Trigonal FrAgSnCl6 from first principles

This crystal was modelled from FrAgTiF6 (P312; itself a constructed crystal) by replacing Ti by Sn, then replacing F by Cl.

Structure relaxed by HSE06 in a DFT program. Relaxed separately: r2SCAN, r2SCAN+SOC and the machine-learned potential PET-MAD-S 1.6+D3(BJ).

Computing times, on virtual CPUs of a shared AMD EPYC server
Method | k-points | One run
HSE06 | 3×3×3 | 63 s on 2 CPUs
r2SCAN | 5×5×4 | 87 s on 1 CPU
r2SCAN+SOC | 5×5×4 | 1.8 min on 2 CPUs
HISS | 3×3×3 | 82 s on 2 CPUs
PET-MAD-S 1.6+D3(BJ) | n/a | under 1 s on 1 CPU
One run is the wall time to compute the 9-atom cell from scratch, at fixed geometry with those k-points, plus any analysis of its bands, orbitals and charges, which differs between methods. Semilocal runs correct the energies, forces and stresses of HSE06 and HISS for a coarse k-mesh, and a single run's time leaves them out.

The HSE06 k-mesh is coarse, which can put its gap about 0.05 eV off.

The crystal is trigonal (P312). Its primitive cell in extended XYZ format, in Å:
9
Lattice="6.9518 0 0 -3.4759 6.0205 0 0 0 7.8089" pbc="T T T"
Cl 2.575 0.224 5.325
Cl 5.47 2.118 5.325
Cl 2.383 3.678 5.325
Cl 4.569 3.678 2.484
Cl 4.377 0.224 2.484
Cl 1.482 2.118 2.484
Sn 3.476 2.007 3.904
Ag 0 4.014 3.904
Fr 0 0 0

Fr has 6 Cl at 3.58 Å; Ag has 6 Cl at 2.79 Å; Sn has 6 Cl at 2.45 Å.

At 0 K, PBEsol in a DFT program finds a vibration that is very soft or unstable, though the hybrid HISS in a DFT program finds no imaginary vibration at the zone centre.

Property | HSE06 | r2SCAN | r2SCAN+SOC | PET-MAD-S 1.6+D3(BJ)
Band gap (eV) | 3.46 | 2.27 | 2.23 | n/a
Formation energy (eV/atom) | −1.213 | −1.316 | −1.313 | −1.335
Volume per atom (Å³) | 36.31 | 35.59 | 35.51 | 34.13
Bulk modulus (GPa) | 12 | 14 | n/a | n/a
Harmonic-mean electron mass (m_e) | 0.870 | 1.063 | 1.060 | n/a
Shear modulus (GPa) | 4 | 4 | n/a | n/a
Debye temperature from elasticity (K) | 108 | 110 | n/a | n/a

In HSE06 the gap is direct.